Relaxed structures from a DFT study of the etch step (*O)2Si(OH)2 + H2O(g) → (*O)Si(OH)3 + *OH (H2O breaking the Si-O back bond, with a neighbouring group of the surface as the proton's relay; once the site has reacted with 1 H2O) on amorphous SiO2 with 4.1 OH per nm²

They can include metastable forms, forms that only their symmetry keeps from distorting, and reference structures, such as a clean host or a free molecule. Many lattices were held, and may come from another functional. Learned potentials proposed many of the starting structures, and made any amorphous part.

A slab (16 H, 62 O and 29 Si atoms), relaxed in r2SCAN+rVV10 with the first 34 atoms held:
107
Lattice="12.0481 0 0 -0.1842 12.0409 0 0 0 25" pbc="T T F"
H 6.495 8.504 6
H 1.397 2.37 6.221
H 5.891 4.253 6.189
H 11.44 11.547 6.235
O 0.269 11.591 6.618
O 0.771 2.226 6.933
O 8.161 3.645 7.092
H 10.633 4.226 7.212
Si 6.606 3.958 7.436
Si 6.571 8.685 7.449
Si 0.771 0.764 7.654
O 7.192 10.182 7.744
H 2.94 4.14 7.884
Si 9.444 3.98 8.027
O 5.941 2.668 8.148
O 7.549 7.546 8.092
O 5.076 8.57 8.086
O 2.237 0.405 8.21
O 6.488 5.182 8.481
O 9.145 0.083 8.704
O 11.695 0.874 8.784
O 9.067 5.368 8.81
O 3.884 10.753 8.875
O 9.703 2.679 8.951
Si 7.654 6.183 8.968
Si 7.948 10.878 9.001
Si 3.326 0.06 9.347
Si 10.2 1.178 9.301
Si 4.285 9.267 9.312
O 8.806 9.659 9.647
O 2.968 8.441 9.835
O 6.863 11.426 10.101
O 5.329 9.28 10.562
O 2.308 11.819 10.685
Si 2.963 4.272 9.354
O 2.988 5.869 9.513
Si 5.351 2.511 9.644
O 4.481 1.147 9.658
O 4.331 3.703 10.005
O 1.729 3.584 10.183
O 7.326 6.439 10.534
O 6.615 2.635 10.644
Si 2.864 7.028 10.602
O 10.287 1.052 10.904
Si 9.244 9.49 11.203
O 1.448 6.805 11.359
O 10.791 9.859 11.418
O 4.153 7.059 11.602
Si 1.268 3.269 11.718
O 8.999 7.994 11.731
Si 7.147 11.528 11.712
O 11.703 3.126 11.755
O 9.043 3.161 11.879
Si 4.991 8.428 11.927
Si 10.382 2.228 12.022
Si 7.549 2.513 11.957
Si 7.672 7.099 11.961
Si 2.011 0.271 12.134
O 7.852 0.942 12.138
O 8.321 10.489 12.075
O 1.965 1.892 12.245
O 0.33 11.755 12.286
O 6.435 8.02 12.505
O 1.688 4.536 12.669
Si 11.62 10.393 12.689
O 5.918 11.286 12.745
Si 1.217 6.091 12.802
O 4.044 9.278 12.919
O 7.961 6.039 13.137
O 0.598 9.216 13.108
O 6.779 3.081 13.243
O 2.74 11.62 13.282
O 11.752 6.182 13.376
O 10.461 1.535 13.478
O 4.361 2.438 13.843
O 2.079 7.049 13.828
O 10.649 10.87 13.904
Si 3.433 10.329 13.988
H 3.632 2.06 14.339
Si 1.319 8.421 14.337
Si 5.868 2.467 14.436
Si 6.018 11.458 14.389
Si 10.714 0.334 14.526
Si 8.279 6.37 14.707
O 6.41 0.972 14.813
O 9.714 7.124 14.784
H 4.116 5.973 14.872
Si 11.248 6.64 14.88
O 2.391 9.483 14.923
O 4.596 10.907 14.938
O 7.172 10.517 15.014
H 7.177 8.303 15.18
H 8.021 10.96 15.213
O 0.029 0.745 15.311
O 7.136 7.346 15.34
O 0.156 7.895 15.338
H 5.473 6.481 15.444
O 9.417 0.189 15.514
O 4.812 5.766 15.507
H 7.625 4.403 15.64
O 8.394 5.002 15.557
O 6.059 3.418 15.736
H 5.506 4.246 15.706
H 8.942 0.987 15.765
O 11.408 5.435 15.941
H 0.322 0.176 16.027
H 10.6 4.938 16.118

A slab (16 H, 62 O and 29 Si atoms), relaxed in r2SCAN+rVV10 with the first 34 atoms held:
107
Lattice="12.0481 0 0 -0.1842 12.0409 0 0 0 25" pbc="T T F"
H 6.495 8.504 6
H 1.397 2.37 6.221
H 5.891 4.253 6.189
H 11.44 11.547 6.235
O 0.269 11.591 6.618
O 0.771 2.226 6.933
O 8.161 3.645 7.092
H 10.633 4.226 7.212
Si 6.606 3.958 7.436
Si 6.571 8.685 7.449
Si 0.771 0.764 7.654
O 7.192 10.182 7.744
H 2.94 4.14 7.884
Si 9.444 3.98 8.027
O 5.941 2.668 8.148
O 7.549 7.546 8.092
O 5.076 8.57 8.086
O 2.237 0.405 8.21
O 6.488 5.182 8.481
O 9.145 0.083 8.704
O 11.695 0.874 8.784
O 9.067 5.368 8.81
O 3.884 10.753 8.875
O 9.703 2.679 8.951
Si 7.654 6.183 8.968
Si 7.948 10.878 9.001
Si 3.326 0.06 9.347
Si 10.2 1.178 9.301
Si 4.285 9.267 9.312
O 8.806 9.659 9.647
O 2.968 8.441 9.835
O 6.863 11.426 10.101
O 5.329 9.28 10.562
O 2.308 11.819 10.685
Si 2.965 4.264 9.353
O 2.984 5.863 9.49
Si 5.352 2.509 9.636
O 4.481 1.148 9.661
O 4.338 3.704 10.01
O 1.74 3.565 10.186
O 7.379 6.452 10.548
O 6.651 2.627 10.582
Si 2.869 7.018 10.586
O 10.26 1.009 10.902
Si 9.273 9.548 11.201
O 1.458 6.779 11.347
O 10.835 9.88 11.361
O 4.174 7.031 11.566
Si 1.31 3.232 11.729
Si 7.147 11.568 11.718
O 11.753 3.024 11.784
O 8.993 8.075 11.794
Si 7.558 2.587 11.918
O 9.099 3.126 11.862
Si 4.98 8.413 11.915
Si 10.41 2.158 12.042
Si 7.683 7.145 11.973
O 8.412 10.625 12.045
Si 2.063 0.267 12.156
O 7.689 1.016 12.224
O 2.073 1.891 12.255
O 0.371 11.776 12.311
O 6.426 8.028 12.502
Si 11.663 10.391 12.647
O 1.71 4.514 12.663
Si 1.228 6.063 12.788
O 5.964 11.165 12.759
O 3.991 9.234 12.884
O 0.642 9.204 13.026
O 6.816 3.476 13.058
H 7.233 4.353 13.166
O 7.962 6.075 13.167
O 11.742 6.122 13.337
O 2.805 11.603 13.283
O 10.436 1.445 13.483
O 2.046 7.036 13.823
O 10.68 10.798 13.871
Si 3.437 10.279 13.985
Si 1.299 8.418 14.294
Si 6.064 11.297 14.401
Si 10.719 0.244 14.537
H 5.798 3.377 14.565
O 6.407 0.799 14.837
Si 8.208 6.421 14.774
Si 11.318 6.557 14.861
O 9.749 6.867 14.936
O 2.357 9.475 14.914
O 4.643 10.74 14.946
O 7.254 10.374 14.997
H 7.284 8.495 15.154
H 8.075 10.865 15.231
O 0.051 0.672 15.286
O 7.209 7.539 15.331
O 0.09 7.928 15.264
O 9.46 0.066 15.545
O 5.737 3.269 15.534
O 7.961 5.026 15.575
H 7.04 4.75 15.732
O 11.744 5.324 15.82
H 9.05 0.898 15.884
Si 6.516 1.918 16.008
H 8.391 3.139 16.028
H 0.31 0.154 16.052
O 8.102 2.242 16.264
H 11.698 5.444 16.771
O 5.955 1.372 17.423
H 5.067 1.009 17.45

A slab (16 H, 62 O and 29 Si atoms), relaxed in r2SCAN+rVV10 with the first 34 atoms held:
107
Lattice="12.0481 0 0 -0.1842 12.0409 0 0 0 25" pbc="T T F"
H 6.495 8.504 6
H 1.397 2.37 6.221
H 5.891 4.253 6.189
H 11.44 11.547 6.235
O 0.269 11.591 6.618
O 0.771 2.226 6.933
O 8.161 3.645 7.092
H 10.633 4.226 7.212
Si 6.606 3.958 7.436
Si 6.571 8.685 7.449
Si 0.771 0.764 7.654
O 7.192 10.182 7.744
H 2.94 4.14 7.884
Si 9.444 3.98 8.027
O 5.941 2.668 8.148
O 7.549 7.546 8.092
O 5.076 8.57 8.086
O 2.237 0.405 8.21
O 6.488 5.182 8.481
O 9.145 0.083 8.704
O 11.695 0.874 8.784
O 9.067 5.368 8.81
O 3.884 10.753 8.875
O 9.703 2.679 8.951
Si 7.654 6.183 8.968
Si 7.948 10.878 9.001
Si 3.326 0.06 9.347
Si 10.2 1.178 9.301
Si 4.285 9.267 9.312
O 8.806 9.659 9.647
O 2.968 8.441 9.835
O 6.863 11.426 10.101
O 5.329 9.28 10.562
O 2.308 11.819 10.685
Si 2.963 4.266 9.352
O 2.978 5.865 9.499
Si 5.354 2.511 9.645
O 4.481 1.149 9.658
O 4.335 3.706 10.006
O 1.735 3.574 10.185
O 7.354 6.425 10.546
O 6.617 2.635 10.647
Si 2.864 7.023 10.589
O 10.274 1.04 10.902
Si 9.25 9.502 11.203
O 1.445 6.8 11.346
O 10.794 9.886 11.412
O 4.159 7.039 11.581
Si 1.276 3.248 11.718
O 9.015 8.004 11.735
Si 7.134 11.52 11.716
O 11.713 3.092 11.754
O 9.045 3.139 11.905
Si 4.99 8.412 11.915
Si 10.386 2.2 12.034
Si 7.54 2.507 11.968
Si 7.689 7.106 11.969
Si 2.037 0.266 12.148
O 8.317 10.489 12.075
O 7.828 0.934 12.165
O 2.015 1.893 12.249
O 0.354 11.757 12.306
O 6.438 8.019 12.485
O 1.681 4.528 12.666
Si 11.627 10.399 12.691
O 5.895 11.261 12.732
Si 1.205 6.082 12.781
O 4.021 9.232 12.908
O 0.593 9.198 13.087
O 6.729 3.082 13.234
O 7.985 6.098 13.194
O 2.778 11.597 13.271
O 11.742 6.171 13.366
O 10.487 1.496 13.473
O 2.066 7.032 13.819
O 10.662 10.851 13.916
Si 3.438 10.296 13.983
Si 1.307 8.417 14.322
H 3.97 6.351 14.41
Si 5.983 11.466 14.376
Si 10.723 0.314 14.552
O 6.176 0.987 14.766
Si 6.627 2.538 14.767
O 4.766 5.991 14.825
Si 8.215 6.513 14.762
Si 11.285 6.593 14.896
O 9.743 7.012 14.914
O 2.381 9.464 14.915
O 4.62 10.803 14.942
H 5.362 6.742 14.977
O 7.215 10.622 14.989
H 7.271 8.593 15.099
H 5.195 4.273 15.168
H 8.036 11.12 15.222
O 0.055 0.726 15.308
O 7.167 7.639 15.268
O 0.154 7.887 15.33
O 9.435 0.223 15.54
O 8.096 2.505 15.494
O 5.638 3.507 15.591
H 8.968 1.086 15.668
H 8.464 3.392 15.656
O 8.005 5.207 15.706
O 11.461 5.359 15.925
H 7.106 4.991 15.996
H 0.31 0.224 16.085
H 0.288 5.021 16.128

A slab (16 H, 62 O and 29 Si atoms), relaxed in r2SCAN+rVV10 with the first 34 atoms held:
107
Lattice="12.0481 0 0 -0.1842 12.0409 0 0 0 25" pbc="T T F"
H 6.495 8.504 6
H 1.397 2.37 6.221
H 5.891 4.253 6.189
H 11.44 11.547 6.235
O 0.269 11.591 6.618
O 0.771 2.226 6.933
O 8.161 3.645 7.092
H 10.633 4.226 7.212
Si 6.606 3.958 7.436
Si 6.571 8.685 7.449
Si 0.771 0.764 7.654
O 7.192 10.182 7.744
H 2.94 4.14 7.884
Si 9.444 3.98 8.027
O 5.941 2.668 8.148
O 7.549 7.546 8.092
O 5.076 8.57 8.086
O 2.237 0.405 8.21
O 6.488 5.182 8.481
O 9.145 0.083 8.704
O 11.695 0.874 8.784
O 9.067 5.368 8.81
O 3.884 10.753 8.875
O 9.703 2.679 8.951
Si 7.654 6.183 8.968
Si 7.948 10.878 9.001
Si 3.326 0.06 9.347
Si 10.2 1.178 9.301
Si 4.285 9.267 9.312
O 8.806 9.659 9.647
O 2.968 8.441 9.835
O 6.863 11.426 10.101
O 5.329 9.28 10.562
O 2.308 11.819 10.685
Si 2.961 4.269 9.352
O 2.97 5.868 9.502
Si 5.352 2.512 9.645
O 4.478 1.151 9.657
O 4.333 3.708 10.004
O 1.73 3.582 10.185
O 7.343 6.42 10.546
O 6.614 2.632 10.645
Si 2.863 7.024 10.593
O 10.279 1.053 10.904
Si 9.251 9.5 11.203
O 1.45 6.805 11.365
O 10.794 9.88 11.436
O 4.162 7.038 11.581
O 11.703 3.123 11.75
Si 1.27 3.258 11.718
O 9.005 8 11.724
Si 7.139 11.518 11.715
O 9.027 3.148 11.901
Si 4.986 8.416 11.915
Si 10.377 2.226 12.025
Si 7.523 2.507 11.978
Si 7.677 7.107 11.964
Si 2.039 0.27 12.148
O 8.327 10.494 12.073
O 7.822 0.933 12.165
O 1.995 1.895 12.241
O 0.363 11.748 12.323
O 6.432 8.02 12.492
O 1.692 4.53 12.672
Si 11.615 10.408 12.719
O 5.907 11.224 12.727
Si 1.238 6.086 12.805
O 4.002 9.238 12.892
O 0.568 9.197 13.127
O 6.7 3.075 13.233
O 7.981 6.105 13.198
O 2.797 11.618 13.271
O 11.782 6.162 13.425
O 10.49 1.533 13.468
O 2.099 7.053 13.826
O 10.65 10.888 13.934
Si 3.452 10.31 13.975
Si 1.343 8.432 14.335
Si 6.005 11.427 14.371
H 4.077 6.348 14.487
Si 10.689 0.357 14.557
O 6.203 0.938 14.749
Si 8.305 6.589 14.72
O 9.771 7.299 14.744
Si 6.511 2.522 14.762
Si 11.259 6.719 14.877
O 2.396 9.495 14.92
O 4.641 10.773 14.941
O 4.826 5.965 14.961
O 7.233 10.573 14.986
H 5.451 6.686 15.137
H 7.253 8.567 15.152
H 8.037 11.093 15.222
O -0.001 0.776 15.349
H 5.147 4.26 15.262
O 7.193 7.606 15.306
O 0.22 7.9 15.38
O 9.372 0.288 15.506
O 7.956 2.591 15.536
O 5.331 3.322 15.48
H 8.898 1.147 15.631
H 8.252 3.517 15.634
O 8.377 5.265 15.675
O 11.161 5.528 15.986
H 0.286 0.226 16.082
H 9.182 5.263 16.217
H 11.951 5.066 16.276

A slab (16 H, 62 O and 29 Si atoms), relaxed in r2SCAN+rVV10 with the first 34 atoms held:
107
Lattice="12.0481 0 0 -0.1842 12.0409 0 0 0 25" pbc="T T F"
H 6.495 8.504 6
H 1.397 2.37 6.221
H 5.891 4.253 6.189
H 11.44 11.547 6.235
O 0.269 11.591 6.618
O 0.771 2.226 6.933
O 8.161 3.645 7.092
H 10.633 4.226 7.212
Si 6.606 3.958 7.436
Si 6.571 8.685 7.449
Si 0.771 0.764 7.654
O 7.192 10.182 7.744
H 2.94 4.14 7.884
Si 9.444 3.98 8.027
O 5.941 2.668 8.148
O 7.549 7.546 8.092
O 5.076 8.57 8.086
O 2.237 0.405 8.21
O 6.488 5.182 8.481
O 9.145 0.083 8.704
O 11.695 0.874 8.784
O 9.067 5.368 8.81
O 3.884 10.753 8.875
O 9.703 2.679 8.951
Si 7.654 6.183 8.968
Si 7.948 10.878 9.001
Si 3.326 0.06 9.347
Si 10.2 1.178 9.301
Si 4.285 9.267 9.312
O 8.806 9.659 9.647
O 2.968 8.441 9.835
O 6.863 11.426 10.101
O 5.329 9.28 10.562
O 2.308 11.819 10.685
Si 2.956 4.272 9.357
O 2.988 5.869 9.517
Si 5.351 2.512 9.644
O 4.481 1.147 9.662
O 4.326 3.7 10.006
O 1.721 3.589 10.19
O 7.326 6.444 10.532
O 6.611 2.636 10.648
Si 2.865 7.03 10.606
O 10.284 1.056 10.904
Si 9.254 9.491 11.2
O 1.452 6.808 11.366
O 10.8 9.874 11.411
O 4.157 7.061 11.604
Si 1.269 3.275 11.73
O 9.007 7.996 11.727
Si 7.154 11.52 11.71
O 11.706 3.104 11.783
O 9.029 3.154 11.905
Si 4.993 8.43 11.928
Si 10.371 2.219 12.036
Si 7.533 2.503 11.972
Si 7.676 7.104 11.96
Si 2.022 0.282 12.133
O 7.851 0.934 12.133
O 8.332 10.488 12.075
O 2.003 1.905 12.243
O 0.346 11.767 12.307
O 6.439 8.025 12.505
O 1.688 4.544 12.675
Si 11.629 10.399 12.687
Si 1.224 6.101 12.814
O 5.932 11.263 12.75
O 4.04 9.291 12.908
O 7.967 6.039 13.129
O 0.616 9.224 13.085
O 6.723 3.033 13.25
O 2.79 11.669 13.28
O 11.758 6.194 13.385
O 10.432 1.509 13.483
O 2.084 7.065 13.834
O 10.66 10.859 13.907
H 3.824 1.653 14.016
Si 3.445 10.343 13.984
O 4.325 2.44 14.247
Si 1.324 8.44 14.33
Si 6.054 11.408 14.395
Si 10.693 0.317 14.539
Si 5.915 2.42 14.527
Si 8.303 6.357 14.698
O 6.485 0.915 14.818
O 9.718 7.152 14.764
Si 11.251 6.67 14.884
O 2.387 9.515 14.911
O 4.617 10.894 14.94
O 7.189 10.436 15.005
H 4.194 5.783 15.142
H 7.163 8.256 15.205
H 8.041 10.87 15.214
O 12.035 0.758 15.336
O 0.153 7.935 15.328
O 7.141 7.297 15.355
O 9.39 0.143 15.514
O 8.476 4.985 15.524
H 7.726 4.358 15.625
H 5.539 6.377 15.646
H 8.861 0.921 15.717
O 6.261 3.373 15.789
O 4.903 5.65 15.782
H 5.665 4.169 15.872
O 11.413 5.483 15.963
H 0.243 0.261 16.117
H 10.611 4.97 16.127

A slab (16 H, 62 O and 29 Si atoms), relaxed in r2SCAN+rVV10 with the first 34 atoms held:
107
Lattice="12.0481 0 0 -0.1842 12.0409 0 0 0 25" pbc="T T F"
H 6.495 8.504 6
H 1.397 2.37 6.221
H 5.891 4.253 6.189
H 11.44 11.547 6.235
O 0.269 11.591 6.618
O 0.771 2.226 6.933
O 8.161 3.645 7.092
H 10.633 4.226 7.212
Si 6.606 3.958 7.436
Si 6.571 8.685 7.449
Si 0.771 0.764 7.654
O 7.192 10.182 7.744
H 2.94 4.14 7.884
Si 9.444 3.98 8.027
O 5.941 2.668 8.148
O 7.549 7.546 8.092
O 5.076 8.57 8.086
O 2.237 0.405 8.21
O 6.488 5.182 8.481
O 9.145 0.083 8.704
O 11.695 0.874 8.784
O 9.067 5.368 8.81
O 3.884 10.753 8.875
O 9.703 2.679 8.951
Si 7.654 6.183 8.968
Si 7.948 10.878 9.001
Si 3.326 0.06 9.347
Si 10.2 1.178 9.301
Si 4.285 9.267 9.312
O 8.806 9.659 9.647
O 2.968 8.441 9.835
O 6.863 11.426 10.101
O 5.329 9.28 10.562
O 2.308 11.819 10.685
Si 2.96 4.268 9.357
O 2.988 5.865 9.513
Si 5.354 2.509 9.643
O 4.481 1.147 9.664
O 4.328 3.696 10.013
O 1.728 3.577 10.192
O 7.332 6.443 10.532
O 6.621 2.631 10.637
Si 2.87 7.027 10.601
O 10.28 1.054 10.905
Si 9.254 9.497 11.202
O 1.455 6.799 11.359
O 10.797 9.891 11.416
O 4.166 7.052 11.592
Si 1.282 3.264 11.733
O 9.015 7.998 11.725
Si 7.147 11.519 11.712
O 11.724 3.075 11.794
O 9.032 3.151 11.913
Si 4.998 8.423 11.927
Si 10.371 2.21 12.043
Si 7.532 2.502 11.97
Si 7.685 7.104 11.958
Si 2.035 0.274 12.142
O 7.846 0.934 12.138
O 8.326 10.488 12.075
O 2.058 1.91 12.259
O 0.344 11.792 12.306
O 6.446 8.02 12.503
O 1.7 4.538 12.673
Si 11.633 10.417 12.69
O 5.918 11.266 12.741
Si 1.228 6.096 12.808
O 4.045 9.267 12.915
O 7.977 6.033 13.123
O 0.62 9.24 13.084
O 6.687 3.045 13.22
O 2.783 11.624 13.268
O 11.761 6.181 13.377
O 10.423 1.509 13.493
H 3.802 2.323 13.597
O 2.081 7.066 13.824
O 10.669 10.871 13.916
Si 3.451 10.325 13.988
Si 1.324 8.442 14.322
O 4.303 2.594 14.373
Si 6.033 11.433 14.388
Si 5.904 2.472 14.532
Si 10.713 0.327 14.553
Si 8.318 6.338 14.693
O 6.424 0.947 14.787
O 9.725 7.146 14.757
Si 11.258 6.664 14.876
O 2.393 9.499 14.918
O 4.62 10.874 14.944
O 7.192 10.493 15.002
H 7.162 8.22 15.211
H 8.037 10.938 15.216
O 0.019 0.783 15.319
O 0.152 7.933 15.317
H 4.221 5.713 15.401
O 7.152 7.263 15.366
O 8.513 4.962 15.507
O 9.431 0.154 15.555
H 7.768 4.328 15.616
H 8.967 0.945 15.846
O 6.335 3.37 15.809
H 5.584 6.354 15.787
H 5.748 4.164 15.965
O 11.427 5.48 15.958
O 4.972 5.623 15.998
H 0.312 0.276 16.08
H 10.631 4.953 16.109

A slab (16 H, 62 O and 29 Si atoms), relaxed in r2SCAN+rVV10 with the first 34 atoms held:
107
Lattice="12.0481 0 0 -0.1842 12.0409 0 0 0 25" pbc="T T F"
H 6.495 8.504 6
H 1.397 2.37 6.221
H 5.891 4.253 6.189
H 11.44 11.547 6.235
O 0.269 11.591 6.618
O 0.771 2.226 6.933
O 8.161 3.645 7.092
H 10.633 4.226 7.212
Si 6.606 3.958 7.436
Si 6.571 8.685 7.449
Si 0.771 0.764 7.654
O 7.192 10.182 7.744
H 2.94 4.14 7.884
Si 9.444 3.98 8.027
O 5.941 2.668 8.148
O 7.549 7.546 8.092
O 5.076 8.57 8.086
O 2.237 0.405 8.21
O 6.488 5.182 8.481
O 9.145 0.083 8.704
O 11.695 0.874 8.784
O 9.067 5.368 8.81
O 3.884 10.753 8.875
O 9.703 2.679 8.951
Si 7.654 6.183 8.968
Si 7.948 10.878 9.001
Si 3.326 0.06 9.347
Si 10.2 1.178 9.301
Si 4.285 9.267 9.312
O 8.806 9.659 9.647
O 2.968 8.441 9.835
O 6.863 11.426 10.101
O 5.329 9.28 10.562
O 2.308 11.819 10.685
Si 2.964 4.26 9.355
O 2.986 5.859 9.509
Si 5.357 2.509 9.64
O 4.478 1.15 9.658
O 4.333 3.7 10.021
O 1.733 3.56 10.185
O 7.363 6.458 10.539
O 6.658 2.654 10.573
Si 2.865 7.023 10.592
O 10.268 1.009 10.901
Si 9.279 9.545 11.199
O 1.454 6.784 11.352
O 10.841 9.874 11.386
O 4.168 7.035 11.588
Si 1.278 3.24 11.72
Si 7.16 11.571 11.716
O 11.731 3.028 11.79
O 9.092 3.139 11.848
O 9 8.067 11.763
Si 7.557 2.595 11.917
Si 4.996 8.425 11.925
Si 10.382 2.16 12.04
Si 7.7 7.13 11.97
O 8.422 10.622 12.043
Si 2.046 0.252 12.152
O 7.726 1.017 12.185
O 2.041 1.891 12.271
O 0.356 11.774 12.314
O 6.433 8.012 12.504
O 1.696 4.514 12.663
Si 11.647 10.396 12.683
Si 1.232 6.077 12.8
O 5.992 11.171 12.772
O 4.02 9.255 12.897
H 4.679 5.433 12.984
O 6.834 3.431 13.063
O 8.011 6.075 13.137
O 0.626 9.211 13.084
H 3.612 2.31 13.263
O 2.781 11.6 13.285
O 4.569 2.242 13.368
O 11.763 6.133 13.381
O 10.401 1.452 13.485
O 4.745 4.942 13.812
O 2.076 7.044 13.815
Si 5.451 3.494 13.901
O 10.669 10.822 13.899
Si 3.456 10.304 13.996
Si 1.332 8.419 14.322
Si 6.127 11.221 14.418
Si 10.628 0.264 14.565
Si 8.259 6.352 14.729
Si 11.271 6.618 14.876
O 9.733 7.044 14.852
O 2.397 9.474 14.926
O 7.209 10.111 14.915
O 4.652 10.812 14.943
O 6.816 0.594 15.025
H 6.279 1.391 15.212
H 7.11 8.243 15.177
H 8.065 10.476 15.201
O 0.161 7.89 15.319
H 8.51 0.544 15.399
O 11.964 0.706 15.382
O 7.144 7.294 15.391
O 9.359 0.079 15.547
O 5.824 3.16 15.458
O 8.229 4.911 15.5
H 6.562 3.7 15.788
H 9.056 4.664 15.929
O 11.348 5.388 15.94
H 0.112 0.229 16.192
H 0.143 4.981 16.152

A slab (16 H, 62 O and 29 Si atoms), relaxed in r2SCAN+rVV10 with the first 34 atoms held:
107
Lattice="12.0481 0 0 -0.1842 12.0409 0 0 0 25" pbc="T T F"
H 6.495 8.504 6
H 1.397 2.37 6.221
H 5.891 4.253 6.189
H 11.44 11.547 6.235
O 0.269 11.591 6.618
O 0.771 2.226 6.933
O 8.161 3.645 7.092
H 10.633 4.226 7.212
Si 6.606 3.958 7.436
Si 6.571 8.685 7.449
Si 0.771 0.764 7.654
O 7.192 10.182 7.744
H 2.94 4.14 7.884
Si 9.444 3.98 8.027
O 5.941 2.668 8.148
O 7.549 7.546 8.092
O 5.076 8.57 8.086
O 2.237 0.405 8.21
O 6.488 5.182 8.481
O 9.145 0.083 8.704
O 11.695 0.874 8.784
O 9.067 5.368 8.81
O 3.884 10.753 8.875
O 9.703 2.679 8.951
Si 7.654 6.183 8.968
Si 7.948 10.878 9.001
Si 3.326 0.06 9.347
Si 10.2 1.178 9.301
Si 4.285 9.267 9.312
O 8.806 9.659 9.647
O 2.968 8.441 9.835
O 6.863 11.426 10.101
O 5.329 9.28 10.562
O 2.308 11.819 10.685
Si 2.966 4.263 9.353
O 2.979 5.862 9.489
Si 5.352 2.51 9.635
O 4.479 1.149 9.66
O 4.34 3.706 10.01
O 1.744 3.56 10.187
O 7.378 6.452 10.547
O 6.65 2.625 10.582
Si 2.869 7.017 10.584
O 10.261 1.009 10.902
Si 9.269 9.55 11.204
O 1.455 6.782 11.342
O 10.828 9.891 11.384
O 4.174 7.027 11.562
Si 1.312 3.228 11.729
Si 7.143 11.569 11.718
O 11.755 3.022 11.782
O 8.992 8.074 11.793
Si 7.557 2.587 11.918
O 9.097 3.13 11.851
Si 4.979 8.41 11.913
Si 10.406 2.163 12.037
Si 7.683 7.143 11.974
O 8.404 10.622 12.047
Si 2.068 0.262 12.16
O 7.691 1.015 12.223
O 2.076 1.888 12.26
O 0.376 11.772 12.327
O 6.424 8.025 12.501
O 1.707 4.514 12.663
Si 11.652 10.4 12.674
Si 1.224 6.066 12.782
O 5.956 11.166 12.752
O 3.987 9.227 12.88
O 6.815 3.472 13.059
O 0.614 9.198 13.058
H 7.237 4.346 13.178
O 7.963 6.073 13.166
O 11.748 6.122 13.348
O 2.81 11.597 13.287
O 10.426 1.459 13.481
O 2.051 7.028 13.82
O 10.676 10.828 13.897
Si 3.437 10.268 13.987
Si 1.296 8.406 14.307
Si 6.058 11.298 14.395
H 5.739 3.37 14.547
Si 10.7 0.276 14.555
O 6.383 0.802 14.825
Si 8.204 6.409 14.777
Si 11.323 6.524 14.891
O 2.36 9.461 14.916
O 4.647 10.723 14.946
O 9.754 6.806 14.952
O 7.262 10.389 14.985
H 7.311 8.504 15.145
H 8.073 10.892 15.23
O 0.016 0.727 15.321
O 7.226 7.55 15.324
O 0.112 7.885 15.29
O 5.66 3.258 15.513
O 9.435 0.102 15.555
O 7.905 5.02 15.569
H 6.977 4.774 15.725
H 9.011 0.933 15.883
O 11.629 5.32 15.928
Si 6.46 1.922 15.998
H 8.326 3.169 16.065
H 0.195 0.304 16.164
H 0.487 5.127 16.177
O 8.041 2.261 16.264
H 5.026 0.948 17.413
O 5.889 1.368 17.404

A slab (16 H, 62 O and 29 Si atoms), relaxed in r2SCAN+rVV10 with the first 34 atoms held:
107
Lattice="12.0481 0 0 -0.1842 12.0409 0 0 0 25" pbc="T T F"
H 6.495 8.504 6
H 1.397 2.37 6.221
H 5.891 4.253 6.189
H 11.44 11.547 6.235
O 0.269 11.591 6.618
O 0.771 2.226 6.933
O 8.161 3.645 7.092
H 10.633 4.226 7.212
Si 6.606 3.958 7.436
Si 6.571 8.685 7.449
Si 0.771 0.764 7.654
O 7.192 10.182 7.744
H 2.94 4.14 7.884
Si 9.444 3.98 8.027
O 5.941 2.668 8.148
O 7.549 7.546 8.092
O 5.076 8.57 8.086
O 2.237 0.405 8.21
O 6.488 5.182 8.481
O 9.145 0.083 8.704
O 11.695 0.874 8.784
O 9.067 5.368 8.81
O 3.884 10.753 8.875
O 9.703 2.679 8.951
Si 7.654 6.183 8.968
Si 7.948 10.878 9.001
Si 3.326 0.06 9.347
Si 10.2 1.178 9.301
Si 4.285 9.267 9.312
O 8.806 9.659 9.647
O 2.968 8.441 9.835
O 6.863 11.426 10.101
O 5.329 9.28 10.562
O 2.308 11.819 10.685
Si 2.964 4.26 9.356
O 2.987 5.858 9.509
Si 5.357 2.508 9.639
O 4.478 1.15 9.658
O 4.333 3.699 10.022
O 1.732 3.56 10.186
O 7.363 6.459 10.539
O 6.66 2.653 10.571
Si 2.865 7.023 10.593
O 10.268 1.009 10.901
Si 9.28 9.545 11.198
O 1.454 6.783 11.352
O 10.842 9.873 11.386
O 4.169 7.035 11.588
Si 1.279 3.239 11.721
Si 7.16 11.571 11.716
O 11.732 3.026 11.792
O 9.092 3.139 11.849
O 8.999 8.069 11.764
Si 7.556 2.596 11.916
Si 4.996 8.424 11.925
Si 10.381 2.159 12.041
Si 7.7 7.13 11.97
O 8.424 10.624 12.042
Si 2.047 0.252 12.153
O 7.723 1.017 12.185
O 2.044 1.891 12.271
O 0.357 11.774 12.314
O 6.433 8.011 12.504
O 1.696 4.514 12.663
Si 11.648 10.395 12.683
Si 1.233 6.077 12.8
O 5.995 11.169 12.773
O 4.02 9.254 12.898
H 4.681 5.429 12.996
O 6.831 3.435 13.058
O 8.012 6.074 13.136
O 0.628 9.211 13.084
H 3.616 2.307 13.268
O 2.782 11.6 13.286
O 4.57 2.234 13.385
O 11.764 6.133 13.38
O 10.399 1.451 13.485
O 4.74 4.934 13.822
O 2.077 7.043 13.815
Si 5.453 3.49 13.907
O 10.67 10.821 13.899
Si 3.457 10.304 13.996
Si 1.333 8.419 14.322
Si 6.13 11.216 14.419
Si 10.631 0.264 14.566
Si 8.262 6.349 14.729
Si 11.27 6.618 14.876
O 9.733 7.047 14.851
O 2.397 9.475 14.926
O 7.21 10.104 14.915
O 4.654 10.81 14.944
O 6.823 0.588 15.027
H 6.289 1.387 15.214
H 7.107 8.234 15.179
H 8.067 10.465 15.203
O 0.161 7.89 15.319
H 8.514 0.538 15.402
O 11.972 0.707 15.375
O 7.144 7.285 15.394
O 5.84 3.156 15.461
O 8.239 4.906 15.495
O 9.367 0.08 15.554
H 6.584 3.693 15.783
H 9.068 4.663 15.925
O 11.345 5.388 15.94
H 0.137 4.97 16.14
H 0.134 0.221 16.176
